Relaxed point defects in BeP2 (C2/c)

Each is one defect in a periodic cell, named by the atoms that it adds and removes. Nearby atoms may have rearranged, and its site needn't be the most stable one. Unless it was free, the lattice is the bulk crystal's, which may come from another functional.

Be in place of one P atom (Be25P47, charge +1), loosely relaxed in r2SCAN+rVV10:
72
Lattice="0 -10.0198 0 7.5219 0 7.5006 -7.5088 -5.0099 7.5021" pbc="T T T"
P -0.626 -9.35 1.88
P 1.83 -6.897 1.901
P -0.626 -4.431 1.871
P 0.618 -10.652 3.129
P -1.871 -3.131 3.141
Be -1.879 -8.162 3.199
Be 0.643 -5.61 3.197
Be 3.113 -3.141 3.176
Be 1.882 -9.387 4.295
Be -3.14 -4.405 4.295
Be -0.629 -1.877 4.314
P -3.129 -9.395 4.381
P -0.609 -6.901 4.355
P 1.894 -4.377 4.387
P -4.362 -13.182 5.605
P 3.153 -10.579 5.605
P -4.425 -8.158 5.637
P 3.159 -5.653 5.641
P -1.854 -5.595 5.61
P 0.566 -3.146 5.626
P -1.972 -10.769 5.661
P 5.594 -8.142 5.658
P 0.755 -8.048 5.652
Be -0.529 -9.491 6.189
P -3.079 -6.924 6.85
P 1.857 -1.838 6.841
Be -3.202 -11.955 6.937
P 6.905 -6.888 6.908
P -5.647 -4.391 6.871
P 4.377 -4.327 6.874
Be 6.877 -1.868 6.935
Be -5.62 -9.413 6.959
Be 4.411 -9.416 6.96
Be 1.927 -6.827 6.95
Be -0.607 -4.412 6.956
Be -6.869 -13.167 8.08
P -1.905 -13.167 8.096
P -4.384 -10.685 8.127
P 5.651 -10.664 8.142
P -6.898 -8.136 8.108
P 3.146 -8.123 8.104
Be -4.381 -5.637 8.055
P 0.658 -5.64 8.137
Be 5.625 -5.604 8.054
Be 3.134 -3.11 8.085
Be 0.751 -10.756 8.24
Be -1.957 -8.048 8.229
P -0.619 -11.91 9.362
P -3.132 -9.396 9.382
P 1.894 -9.396 9.383
P -5.588 -6.892 9.365
P -0.626 -6.881 9.413
P 4.452 -6.886 9.371
P -3.127 -4.437 9.384
P 1.884 -4.327 9.387
P 4.342 -1.872 9.4
P -4.35 -13.132 10.647
P -1.878 -10.664 10.645
P 3.137 -5.648 10.619
Be 0.617 -13.166 10.693
Be 3.141 -10.641 10.712
P 0.655 -8.13 10.675
Be -1.865 -5.608 10.714
Be -3.103 -11.892 11.845
Be -0.623 -9.411 11.813
Be 1.912 -6.868 11.834
P 1.864 -11.909 11.864
P -3.132 -6.901 11.851
P -0.614 -4.371 11.897
P 0.633 -10.599 13.138
P -1.817 -8.125 13.113
P 0.629 -5.692 13.132

P in place of one Be atom (Be23P49, charge +1), loosely relaxed in r2SCAN+rVV10:
72
Lattice="0 -10.0198 0 7.5219 0 7.5006 -7.5088 -5.0099 7.5021" pbc="T T T"
P -0.624 -9.352 1.863
P -0.634 -4.432 1.891
P 1.998 -6.623 2.263
P 0.657 -10.633 3.103
Be -1.901 -8.11 3.17
P 3.198 -8.126 3.219
P -1.851 -3.096 3.155
Be 3.11 -3.144 3.184
Be 0.567 -5.515 3.325
Be 1.885 -9.392 4.318
Be -3.133 -4.403 4.29
P 4.353 -1.888 4.347
Be -0.607 -1.838 4.342
P -3.113 -9.398 4.363
P -0.659 -6.882 4.367
P 1.872 -4.328 4.421
P -4.385 -13.177 5.6
P -1.906 -10.703 5.636
P 3.134 -10.596 5.637
P -4.415 -8.15 5.63
P 5.614 -8.178 5.63
P 0.653 -8.139 5.603
P 3.123 -5.685 5.625
P -1.886 -5.573 5.64
P 0.604 -3.074 5.688
P -5.714 -4.57 6.675
P -0.646 -9.376 6.863
Be 4.398 -9.412 6.941
P -3.123 -6.88 6.897
Be 1.857 -6.888 6.923
P 4.388 -4.387 6.863
Be 6.871 -1.92 6.886
P 1.916 -1.848 6.94
Be -3.197 -11.909 6.962
Be -5.592 -9.428 6.981
Be -0.607 -4.386 6.956
P -6.729 -13.173 8.029
Be 0.605 -10.617 8.046
Be -4.441 -5.645 8.024
P -1.912 -13.157 8.093
P 5.672 -10.669 8.072
P -6.909 -8.157 8.097
P 3.114 -8.153 8.088
Be -1.845 -8.128 8.066
P 0.643 -5.648 8.127
Be 5.628 -5.625 8.083
Be 3.177 -3.136 8.073
P -4.351 -10.637 8.219
P -0.594 -11.898 9.342
P -5.594 -6.907 9.342
P 4.424 -6.897 9.341
P -3.191 -4.43 9.326
P 1.879 -9.462 9.351
P -3.079 -9.304 9.389
P -0.657 -6.884 9.394
P 1.897 -4.337 9.361
P 4.382 -1.862 9.391
Be 0.603 -13.169 10.641
P -1.86 -10.644 10.622
P 0.659 -8.152 10.627
Be -1.926 -5.631 10.65
P 3.142 -5.646 10.602
Be 3.149 -10.63 10.685
Be -3.068 -11.859 11.847
P 1.862 -11.931 11.828
Be -0.615 -9.413 11.804
Be 1.938 -6.931 11.751
P -0.645 -4.4 11.799
P 0.551 -5.825 12.946
P 0.68 -10.613 13.138
P -1.848 -8.156 13.09
P -0.625 -11.907 14.358

P in place of one Be atom (Be23P49, charge +3), relaxed in r2SCAN+rVV10:
72
Lattice="0 -10.0198 0 7.5219 0 7.5006 -7.5088 -5.0099 7.5021" pbc="T T T"
P -0.684 -9.399 1.921
P -0.63 -4.42 1.886
P 1.898 -6.826 1.963
P 0.656 -10.664 3.105
Be -1.931 -8.093 3.201
Be 0.589 -5.589 3.237
P -1.863 -3.108 3.153
Be 3.118 -3.145 3.183
Be 1.865 -9.408 4.317
Be -3.13 -4.416 4.288
Be -0.614 -1.86 4.33
P -3.119 -9.391 4.382
P -0.643 -6.894 4.368
P 1.9 -4.369 4.383
P -4.334 -13.106 5.59
P -1.868 -10.681 5.628
P 3.129 -10.609 5.62
P 5.582 -8.194 5.637
P -4.42 -8.137 5.637
P 0.67 -8.136 5.609
P 3.127 -5.683 5.63
P -1.877 -5.576 5.626
P 0.587 -3.123 5.639
P 6.841 -6.831 6.837
P -5.577 -4.435 6.795
Be -3.111 -11.894 6.927
P -0.631 -9.369 6.872
P -3.114 -6.882 6.886
Be 1.862 -6.884 6.93
Be -0.596 -4.407 6.943
P 4.391 -4.375 6.855
P 1.901 -1.883 6.896
Be 6.875 -1.903 6.92
Be -5.609 -9.401 6.955
Be 4.369 -9.42 6.957
Be 0.622 -10.62 8.046
P -6.871 -13.164 8.068
P -1.869 -13.15 8.089
P -4.34 -10.651 8.097
P 5.626 -10.696 8.082
P -6.903 -8.148 8.1
Be -1.86 -8.141 8.073
P 3.112 -8.14 8.103
P 0.639 -5.658 8.129
Be -4.364 -5.642 8.094
Be 5.599 -5.593 8.11
Be 3.157 -3.145 8.064
P -0.569 -11.896 9.34
P -5.581 -6.91 9.342
P -3.127 -9.36 9.393
P 1.882 -9.436 9.376
P -0.662 -6.894 9.4
P 4.412 -6.887 9.359
P -3.095 -4.43 9.359
P 1.882 -4.342 9.364
P 4.35 -1.875 9.405
P -4.348 -13.182 10.646
Be 0.615 -13.16 10.644
P -1.871 -10.674 10.61
P 3.122 -5.636 10.616
Be 3.147 -10.61 10.696
P 0.646 -8.136 10.654
Be -1.863 -5.634 10.7
Be -3.115 -11.859 11.83
P 1.863 -11.913 11.823
Be -0.641 -9.41 11.79
P -3.139 -6.894 11.848
Be 1.92 -6.886 11.814
P -0.605 -4.365 11.853
P 0.676 -10.597 13.116
P -1.83 -8.142 13.091
P 0.59 -5.693 13.108

P in place of one Be atom (Be23P49, charge -1), relaxed in r2SCAN+rVV10:
72
Lattice="0 -10.0198 0 7.5219 0 7.5006 -7.5088 -5.0099 7.5021" pbc="T T T"
P -0.64 -9.377 1.857
P -0.63 -4.433 1.885
P 1.922 -6.788 2.082
P 0.589 -10.659 3.132
Be -1.903 -8.196 3.172
P 3.198 -8.187 3.239
P -1.875 -3.119 3.168
Be 3.106 -3.147 3.193
Be 0.575 -5.595 3.266
Be 1.854 -9.447 4.323
Be -3.127 -4.43 4.272
Be -0.621 -1.875 4.336
P -3.149 -9.403 4.385
P -0.668 -6.923 4.364
P 1.881 -4.385 4.401
P 4.351 -1.902 4.368
P -4.316 -13.179 5.54
P -1.901 -10.706 5.633
P 3.124 -10.609 5.649
P 0.657 -8.156 5.612
P 5.602 -8.216 5.632
P 3.134 -5.716 5.625
P -1.893 -5.596 5.637
P -4.441 -8.143 5.653
P 0.577 -3.143 5.66
P -5.68 -4.356 6.816
Be -3.179 -11.911 6.933
P -0.656 -9.379 6.875
P -3.148 -6.869 6.917
Be 1.861 -6.908 6.924
P 4.373 -4.393 6.871
P 1.891 -1.9 6.918
Be 6.846 -1.896 6.938
Be 4.411 -9.455 6.963
Be -5.629 -9.427 6.968
Be -0.618 -4.416 6.953
P -6.205 -12.343 7.652
Be 0.602 -10.636 8.045
P -1.916 -13.158 8.093
P -6.902 -8.155 8.103
P 3.122 -8.171 8.076
Be -1.867 -8.131 8.072
P 0.639 -5.666 8.12
Be -4.445 -5.587 8.068
Be 5.627 -5.612 8.098
Be 3.142 -3.172 8.085
P 5.635 -10.697 8.168
P -4.337 -10.616 8.178
P 1.878 -9.461 9.347
P -0.587 -11.914 9.351
P -3.077 -9.315 9.42
P -5.607 -6.891 9.376
P -0.666 -6.897 9.373
P 4.426 -6.921 9.352
P -3.14 -4.446 9.363
P 1.881 -4.358 9.376
P 4.317 -1.92 9.404
P -1.861 -10.664 10.634
P 0.645 -8.123 10.628
P 3.136 -5.668 10.616
Be 0.593 -13.194 10.661
Be 3.125 -10.646 10.684
Be -1.893 -5.659 10.681
P 1.842 -11.933 11.795
Be -0.629 -9.386 11.757
Be 1.898 -6.899 11.808
P -0.638 -4.427 11.837
Be -3.071 -11.903 11.858
P 0.645 -10.541 13.051
P -1.834 -8.162 13.107
P 0.564 -5.752 13.061
P -0.596 -11.809 14.376

P in place of one Be atom (Be23P49, charge -3), loosely relaxed in r2SCAN+rVV10:
72
Lattice="0 -10.0198 0 7.5219 0 7.5006 -7.5088 -5.0099 7.5021" pbc="T T T"
P -0.95 -4.133 1.456
P -0.61 -9.317 1.889
P 1.875 -6.904 1.936
P -1.896 -3.07 3.129
P 0.618 -10.633 3.155
Be -1.875 -8.128 3.168
Be 3.076 -3.195 3.167
P 0.084 -5.161 3.393
Be 1.894 -9.401 4.32
Be -3.108 -4.382 4.313
Be -0.606 -1.875 4.317
P -3.107 -9.374 4.373
P -0.673 -6.915 4.421
P 1.883 -4.432 4.434
P 4.341 -1.947 4.351
P -4.322 -13.14 5.626
P -1.873 -10.694 5.627
P 5.609 -8.146 5.639
P 3.136 -10.601 5.652
P 0.711 -8.167 5.665
P -4.411 -8.149 5.659
P 3.134 -5.686 5.651
P -1.907 -5.593 5.692
P 0.589 -3.127 5.661
Be -3.136 -11.898 6.945
P -0.636 -9.384 6.904
P 6.916 -6.89 6.91
P 4.406 -4.352 6.923
P -5.642 -4.342 6.888
P 1.894 -1.866 6.932
Be 6.872 -1.835 6.905
Be -5.59 -9.427 6.96
Be 4.411 -9.416 6.952
P -3.141 -6.894 6.977
Be 1.875 -6.897 6.953
Be -0.602 -4.417 6.968
P -6.867 -8.081 8.008
Be 5.574 -5.696 7.997
P -1.88 -13.184 8.112
Be -6.84 -13.127 8.105
Be 0.61 -10.626 8.071
P 5.654 -10.647 8.142
Be -1.862 -8.154 8.103
P 3.113 -8.168 8.103
P 0.648 -5.663 8.143
Be -4.415 -5.614 8.089
Be 3.166 -3.105 8.101
P -4.362 -10.691 8.15
P -0.579 -11.898 9.378
P -3.125 -9.354 9.393
P 1.867 -9.44 9.385
P -5.591 -6.889 9.395
P -0.661 -6.895 9.402
P 4.442 -6.89 9.384
P -3.091 -4.49 9.377
P 1.901 -4.33 9.4
P 4.29 -1.793 9.411
P -4.337 -13.15 10.641
Be 0.621 -13.159 10.687
P -1.871 -10.647 10.658
Be 3.125 -10.589 10.716
P 0.663 -8.113 10.678
Be -1.865 -5.67 10.711
P 3.157 -5.619 10.653
Be -3.109 -11.894 11.835
Be -0.613 -9.399 11.82
Be 1.922 -6.867 11.84
P 1.876 -11.912 11.86
P -0.616 -4.385 11.857
P 0.641 -10.578 13.148
P -1.81 -8.147 13.132
P 0.634 -5.662 13.109

P in place of one Be atom (Be23P49, charge +2, atomic moments summing to 0.5 μB), loosely relaxed in r2SCAN+rVV10:
72
Lattice="0 -10.0198 0 7.5219 0 7.5006 -7.5088 -5.0099 7.5021" pbc="T T T"
P -0.674 -9.391 1.873
P -0.626 -4.429 1.888
P 1.999 -6.684 2.149
P 0.65 -10.646 3.094
Be -1.914 -8.105 3.181
P 3.193 -8.148 3.192
P -1.858 -3.109 3.152
Be 3.117 -3.14 3.183
Be 0.591 -5.545 3.287
Be 1.871 -9.399 4.309
Be -3.136 -4.41 4.29
Be -0.611 -1.849 4.329
P -3.116 -9.391 4.372
P -0.647 -6.888 4.364
P 1.889 -4.338 4.412
P -4.36 -13.137 5.601
P -1.885 -10.691 5.63
P 3.124 -10.604 5.623
P 5.581 -8.189 5.621
P -4.421 -8.146 5.635
P 0.664 -8.137 5.603
P 3.126 -5.683 5.63
P -1.882 -5.577 5.629
P 0.589 -3.097 5.665
P -5.648 -4.5 6.74
P 6.848 -6.888 6.839
Be -3.149 -11.894 6.946
P -0.635 -9.373 6.865
Be 4.375 -9.419 6.944
P -3.119 -6.883 6.889
Be 1.86 -6.885 6.927
Be -0.604 -4.399 6.948
P 4.392 -4.383 6.861
P 1.906 -1.868 6.916
Be 6.87 -1.912 6.903
Be -5.601 -9.419 6.972
P -6.835 -13.189 8.039
Be 0.616 -10.618 8.045
P -1.888 -13.151 8.091
P 5.63 -10.696 8.075
P -6.906 -8.152 8.097
Be -1.844 -8.129 8.066
P 3.112 -8.145 8.097
P 0.641 -5.653 8.129
Be -4.402 -5.64 8.061
Be 5.617 -5.614 8.095
Be 3.162 -3.147 8.067
P -4.329 -10.631 8.167
P -0.579 -11.895 9.341
P -5.588 -6.908 9.34
P -3.14 -4.426 9.345
P 1.883 -9.451 9.365
P -3.085 -9.314 9.391
P -0.657 -6.888 9.395
P 4.419 -6.892 9.351
P 1.887 -4.339 9.362
P 4.356 -1.882 9.398
Be 0.609 -13.163 10.643
P -1.863 -10.657 10.616
P 0.653 -8.146 10.639
P 3.128 -5.643 10.609
Be 3.149 -10.623 10.693
Be -1.891 -5.631 10.673
Be -3.089 -11.858 11.838
P 1.862 -11.922 11.829
Be -0.623 -9.416 11.8
P -3.146 -6.893 11.849
Be 1.923 -6.908 11.785
P -0.627 -4.379 11.826
P 0.573 -5.754 13.033
P 0.672 -10.615 13.134
P -1.838 -8.151 13.089

One interstitial Be atom (Be49P96, charge +2), relaxed in r2SCAN+rVV10:
145
Lattice="-2.4986 -10.0198 7.5016 -10.0205 10.0198 0.001 -7.5219 -10.0198 -7.5006" pbc="T T T"
P -10.608 -6.893 -5.654
P -15.621 -1.885 -5.655
P -8.146 -9.349 -5.625
P -13.157 -4.341 -5.625
P -6.898 -10.667 -4.39
P -11.908 -5.655 -4.388
P -9.384 -3.124 -4.354
P -9.379 -13.15 -4.349
Be -11.895 -10.625 -4.299
Be -9.42 -8.151 -4.329
P -14.392 -8.137 -4.349
Be -16.905 -5.614 -4.298
Be -6.888 -5.621 -4.301
Be -14.43 -3.14 -4.329
Be -11.894 -0.604 -4.296
P -14.386 1.878 -4.349
Be -8.129 -11.883 -3.179
Be -13.132 -6.883 -3.184
P -8.168 -6.891 -3.156
Be -10.658 -4.41 -3.211
Be -8.131 -1.877 -3.176
Be -15.679 0.604 -3.207
Be -13.143 3.142 -3.181
P -10.651 -9.372 -3.122
P -15.653 -4.364 -3.113
P -5.653 -4.387 -3.092
P -13.175 -1.887 -3.149
P -10.643 0.643 -3.119
P -9.403 -15.614 -1.882
P -11.858 -13.152 -1.9
P -9.408 -10.69 -1.884
P -14.406 -10.602 -1.875
P -16.867 -8.136 -1.896
P -11.947 -8.137 -1.852
P -6.847 -8.132 -1.907
P -14.409 -5.686 -1.883
P -4.38 -5.687 -1.867
P -9.397 -5.589 -1.875
P -11.851 -3.126 -1.907
P -9.396 -0.665 -1.874
P -14.39 -0.569 -1.87
P -4.402 -0.567 -1.881
P -11.94 1.891 -1.861
P -6.848 1.887 -1.89
P -9.389 4.433 -1.869
P -11.844 6.876 -1.902
P -16.968 -3.145 -1.846
P -6.94 -3.124 -1.843
P -8.171 -9.359 -0.655
P -13.14 -4.386 -0.658
P -10.629 -16.911 -0.594
P -13.158 -14.389 -0.635
Be -8.143 -14.434 -0.557
P -15.642 -11.904 -0.6
Be -10.673 -11.883 -0.576
P -18.162 -9.374 -0.627
Be -13.142 -9.413 -0.552
Be -15.669 -6.88 -0.574
P -10.635 -6.893 -0.603
Be -5.667 -6.881 -0.57
P -3.138 -4.365 -0.637
P -15.652 -1.876 -0.601
Be -10.661 -1.877 -0.577
P -5.618 -1.885 -0.602
Be -13.129 0.618 -0.56
P -8.148 0.645 -0.633
P -10.628 3.125 -0.604
Be -5.656 3.147 -0.57
Be -10.663 8.159 -0.571
Be -8.136 -4.407 -0.544
Be -3.115 0.609 -0.544
Be -8.125 5.62 -0.545
Be -11.913 -15.636 0.545
Be -16.919 -10.631 0.548
Be -6.943 -10.589 0.513
Be -14.351 -3.177 0.536
Be -6.897 -0.6 0.547
Be -11.904 4.403 0.543
Be -9.376 -18.172 0.573
Be -14.391 -13.164 0.572
P -9.412 -13.159 0.586
P -11.902 -10.665 0.634
P -14.423 -8.139 0.599
Be -9.384 -8.143 0.575
P -4.384 -8.137 0.587
P -16.922 -5.655 0.624
Be -11.905 -5.622 0.551
P -6.88 -5.648 0.637
P -9.406 -3.121 0.603
Be -4.359 -3.135 0.577
P -11.887 -0.623 0.62
P -1.873 -0.643 0.637
Be -9.375 1.873 0.575
P -4.403 1.884 0.595
P -6.885 4.37 0.637
P -9.413 6.889 0.595
P -13.107 -6.895 1.843
P -8.183 -16.912 1.908
P -10.644 -14.448 1.879
P -13.201 -11.903 1.899
P -8.107 -11.903 1.855
Be -5.632 -11.9 1.872
P -15.654 -9.442 1.875
P -10.649 -9.351 1.866
P -5.636 -9.433 1.876
P -8.186 -6.89 1.892
P -3.085 -6.891 1.854
P -10.644 -4.43 1.87
P -15.654 -4.349 1.875
P -5.633 -4.335 1.873
P -13.183 -1.882 1.895
P -8.088 -1.88 1.851
P -3.17 -1.879 1.904
P -5.635 0.583 1.875
P -10.641 0.669 1.882
P -8.183 3.13 1.903
P -10.646 5.588 1.876
P -9.402 -10.644 3.131
P -14.387 -5.654 3.127
P -4.388 -5.65 3.111
P -9.39 -0.645 3.116
Be -6.938 -13.197 3.215
Be -4.328 -10.588 3.241
Be -11.913 -8.149 3.183
P -6.886 -8.133 3.165
Be -9.38 -5.616 3.215
P -11.877 -3.14 3.164
Be -6.901 -3.139 3.18
Be -11.905 1.877 3.174
Be -8.161 -9.402 4.307
Be -5.607 -6.872 4.325
Be -13.149 -4.412 4.306
Be -3.14 -4.402 4.294
Be -10.617 -1.862 4.325
Be -8.145 0.608 4.3
P -5.64 -11.895 4.354
P -10.661 -6.894 4.356
P -8.131 -4.365 4.383
P -5.647 -1.881 4.351
P -13.121 0.666 4.407
P -10.655 3.129 4.352
P -6.888 -5.68 5.625
P -9.433 -3.128 5.649
P -11.884 -0.67 5.635
P -4.426 -8.129 5.658

Be in place of one P atom (Be49P95, charge -2, atomic moments summing to 0.5 μB), relaxed in r2SCAN+rVV10:
144
Lattice="-2.4986 -10.0198 7.5016 -10.0205 10.0198 0.001 -7.5219 -10.0198 -7.5006" pbc="T T T"
P -8.144 -9.348 -5.627
P -10.575 -6.875 -5.648
P -13.136 -4.337 -5.625
P -15.613 -1.875 -5.645
P -6.896 -10.656 -4.379
P -11.891 -5.65 -4.382
P -9.381 -3.148 -4.364
P -14.405 1.903 -4.371
P -9.38 -13.14 -4.341
Be -11.894 -10.627 -4.286
P -14.392 -8.139 -4.344
Be -9.413 -8.145 -4.327
Be -6.899 -5.672 -4.311
Be -16.901 -5.612 -4.284
Be -14.408 -3.137 -4.329
Be -11.894 -0.587 -4.303
Be -8.123 -11.88 -3.167
Be -13.126 -6.875 -3.183
P -8.156 -6.887 -3.172
Be -10.66 -4.359 -3.214
P -5.688 -4.371 -3.169
Be -8.166 -1.876 -3.197
Be -15.671 0.63 -3.202
Be -13.154 3.152 -3.18
P -10.637 -9.368 -3.123
P -15.64 -4.357 -3.123
P -13.165 -1.871 -3.148
P -10.648 0.654 -3.11
P -11.835 -13.149 -1.863
P -9.404 -10.686 -1.867
P -14.398 -10.603 -1.87
P -16.867 -8.137 -1.894
P -11.942 -8.136 -1.853
P -6.865 -8.133 -1.892
P -14.407 -5.681 -1.877
P -4.404 -5.654 -1.894
P -9.398 -5.579 -1.899
P -16.944 -3.128 -1.857
P -11.867 -3.131 -1.889
P -6.955 -3.122 -1.877
P -9.391 -0.657 -1.873
P -14.407 -0.568 -1.876
P -4.39 -0.58 -1.876
P -11.95 1.897 -1.851
P -6.84 1.891 -1.892
P -9.394 4.436 -1.876
P -11.86 6.896 -1.897
P -9.395 -15.599 -1.843
P -10.636 -16.913 -0.577
P -13.101 -14.399 -0.572
P -15.626 -11.914 -0.591
P -18.167 -9.38 -0.629
P -8.15 -9.384 -0.623
Be -15.679 -6.875 -0.563
P -10.621 -6.888 -0.61
Be -5.655 -6.869 -0.589
P -13.172 -4.365 -0.626
Be -8.133 -4.401 -0.564
P -3.135 -4.365 -0.633
P -15.645 -1.872 -0.599
Be -10.665 -1.864 -0.58
P -5.63 -1.894 -0.609
Be -3.123 0.619 -0.552
P -8.148 0.656 -0.626
P -10.632 3.136 -0.596
Be -5.639 3.147 -0.569
Be -10.666 8.154 -0.575
Be -8.129 -14.374 -0.533
Be -10.625 -11.9 -0.545
Be -13.122 -9.417 -0.538
Be -13.143 0.62 -0.547
Be -8.125 5.621 -0.547
Be -16.908 -10.628 0.548
Be -11.912 -5.62 0.538
Be -6.902 -0.609 0.545
Be -9.376 -18.17 0.574
Be -11.89 -15.7 0.565
P -9.402 -13.166 0.626
Be -14.348 -13.147 0.595
P -11.895 -10.675 0.647
Be -6.896 -10.612 0.561
Be -9.382 -8.155 0.576
P -14.415 -8.139 0.598
P -4.394 -8.115 0.603
P -16.917 -5.646 0.632
P -6.883 -5.646 0.629
Be -14.402 -3.141 0.574
P -9.412 -3.127 0.596
Be -4.364 -3.136 0.572
P -11.893 -0.638 0.631
P -1.874 -0.637 0.632
Be -9.37 1.882 0.58
P -4.392 1.891 0.618
Be -11.906 4.416 0.553
P -6.874 4.376 0.637
P -9.405 6.9 0.602
P -8.086 -11.878 1.825
P -8.093 -1.885 1.849
P -8.22 -16.886 1.893
Be -10.656 -14.29 1.864
P -13.198 -11.878 1.942
P -15.655 -9.434 1.879
P -10.646 -9.351 1.88
P -5.627 -9.425 1.871
P -13.106 -6.889 1.85
P -8.184 -6.889 1.895
P -3.077 -6.878 1.857
P -10.649 -4.433 1.868
P -15.672 -4.335 1.877
P -5.632 -4.338 1.877
P -13.198 -1.884 1.89
P -3.174 -1.877 1.901
P -5.642 0.571 1.879
P -10.641 0.674 1.875
P -8.18 3.138 1.907
P -10.641 5.598 1.883
P -9.394 -10.674 3.114
P -14.414 -5.647 3.114
P -4.382 -5.645 3.127
P -11.881 -3.126 3.145
P -9.392 -0.643 3.115
Be -6.937 -13.147 3.164
Be -4.374 -10.634 3.196
Be -11.914 -8.151 3.177
P -6.869 -8.129 3.155
Be -9.38 -5.615 3.202
Be -6.902 -3.139 3.184
Be -11.91 1.871 3.181
P -5.661 -11.909 4.345
Be -8.159 -9.415 4.291
Be -5.613 -6.874 4.338
Be -13.164 -4.4 4.296
Be -3.133 -4.4 4.317
Be -10.622 -1.871 4.322
Be -8.148 0.605 4.304
P -10.658 -6.892 4.352
P -8.133 -4.37 4.384
P -5.637 -1.899 4.368
P -13.141 0.629 4.368
P -10.668 3.136 4.365
P -4.406 -8.139 5.643
P -6.865 -5.657 5.649
P -9.426 -3.125 5.648
P -11.891 -0.672 5.62

Be in place of one P atom (Be49P95, charge -3), relaxed in r2SCAN+rVV10:
144
Lattice="-2.4986 -10.0198 7.5016 -10.0205 10.0198 0.001 -7.5219 -10.0198 -7.5006" pbc="T T T"
P -10.561 -6.861 -5.651
P -8.143 -9.341 -5.628
P -13.133 -4.339 -5.629
P -15.611 -1.873 -5.646
P -6.896 -10.652 -4.38
P -11.889 -5.653 -4.381
P -9.375 -3.161 -4.376
P -14.412 1.914 -4.377
P -9.378 -13.139 -4.34
Be -11.893 -10.625 -4.287
P -14.395 -8.14 -4.346
Be -9.405 -8.136 -4.327
Be -6.893 -5.659 -4.298
Be -16.895 -5.613 -4.282
Be -14.405 -3.137 -4.332
Be -11.891 -0.584 -4.307
Be -8.123 -11.876 -3.166
Be -13.126 -6.878 -3.185
P -8.14 -6.882 -3.179
Be -10.653 -4.361 -3.217
P -5.689 -4.384 -3.172
P -13.162 -1.869 -3.153
Be -8.167 -1.888 -3.208
Be -15.673 0.638 -3.204
Be -13.158 3.153 -3.177
P -10.631 -9.366 -3.126
P -15.637 -4.356 -3.124
P -10.645 0.655 -3.114
P -11.833 -13.155 -1.861
P -9.405 -10.688 -1.861
P -14.397 -10.607 -1.875
P -16.866 -8.139 -1.897
P -11.941 -8.139 -1.854
P -6.866 -8.131 -1.887
P -14.407 -5.682 -1.878
P -4.387 -5.65 -1.883
P -9.392 -5.583 -1.902
P -16.944 -3.129 -1.857
P -11.864 -3.132 -1.894
P -6.954 -3.13 -1.886
P -9.388 -0.661 -1.881
P -14.406 -0.564 -1.882
P -4.388 -0.582 -1.873
P -11.952 1.896 -1.854
P -6.831 1.887 -1.895
P -9.391 4.431 -1.878
P -11.85 6.896 -1.893
P -9.394 -15.603 -1.845
P -10.644 -16.907 -0.573
P -13.099 -14.406 -0.577
P -15.626 -11.918 -0.595
P -18.169 -9.375 -0.627
P -8.152 -9.387 -0.612
Be -15.679 -6.877 -0.563
P -10.619 -6.889 -0.61
Be -5.643 -6.87 -0.594
P -13.172 -4.365 -0.633
Be -8.128 -4.405 -0.568
P -3.114 -4.364 -0.619
P -15.643 -1.87 -0.601
Be -10.66 -1.866 -0.586
P -5.629 -1.901 -0.612
Be -3.119 0.624 -0.554
P -8.148 0.656 -0.63
P -10.631 3.137 -0.596
Be -5.63 3.149 -0.578
Be -10.661 8.158 -0.576
Be -8.131 -14.377 -0.535
Be -10.622 -11.908 -0.541
Be -13.118 -9.423 -0.539
Be -13.142 0.621 -0.549
Be -8.124 5.619 -0.55
Be -16.904 -10.625 0.546
Be -11.914 -5.622 0.529
Be -6.899 -0.609 0.538
Be -9.38 -18.16 0.575
Be -11.894 -15.687 0.55
Be -14.342 -13.15 0.59
P -9.407 -13.176 0.626
P -11.896 -10.683 0.648
Be -6.894 -10.616 0.562
Be -9.384 -8.157 0.579
P -14.409 -8.141 0.593
P -4.39 -8.116 0.603
P -16.92 -5.65 0.63
P -6.875 -5.65 0.623
Be -14.403 -3.144 0.57
P -9.409 -3.13 0.591
Be -4.357 -3.137 0.571
P -11.891 -0.642 0.627
P -1.87 -0.634 0.628
Be -9.368 1.881 0.576
P -4.379 1.903 0.615
Be -11.893 4.417 0.558
P -6.868 4.373 0.63
P -9.403 6.898 0.601
P -8.077 -11.891 1.816
P -13.1 -6.888 1.846
P -8.089 -1.884 1.844
P -8.235 -16.869 1.897
Be -10.643 -14.328 1.87
P -13.202 -11.884 1.945
P -15.651 -9.431 1.878
P -10.643 -9.356 1.88
P -5.626 -9.425 1.87
P -8.185 -6.888 1.891
P -3.071 -6.874 1.855
P -10.654 -4.436 1.859
P -15.672 -4.338 1.875
P -5.629 -4.338 1.874
P -13.202 -1.888 1.887
P -3.171 -1.874 1.898
P -5.64 0.575 1.875
P -10.639 0.674 1.87
P -8.181 3.14 1.905
P -10.633 5.597 1.889
P -9.387 -10.686 3.109
P -14.414 -5.65 3.115
P -4.384 -5.647 3.13
P -11.882 -3.128 3.141
P -9.391 -0.644 3.111
Be -6.939 -13.156 3.166
Be -4.374 -10.639 3.193
Be -11.91 -8.155 3.173
P -6.872 -8.128 3.155
Be -9.387 -5.617 3.191
Be -6.904 -3.141 3.18
Be -11.905 1.871 3.174
P -5.658 -11.915 4.345
Be -8.157 -9.421 4.287
P -10.651 -6.897 4.347
Be -5.62 -6.874 4.34
Be -13.163 -4.403 4.295
Be -3.131 -4.403 4.317
Be -10.625 -1.869 4.318
Be -8.148 0.604 4.302
P -8.151 -4.369 4.365
P -5.633 -1.906 4.364
P -13.136 0.628 4.355
P -10.665 3.138 4.357
P -4.403 -8.136 5.639
P -6.879 -5.653 5.631
P -9.431 -3.125 5.641
P -11.89 -0.668 5.617
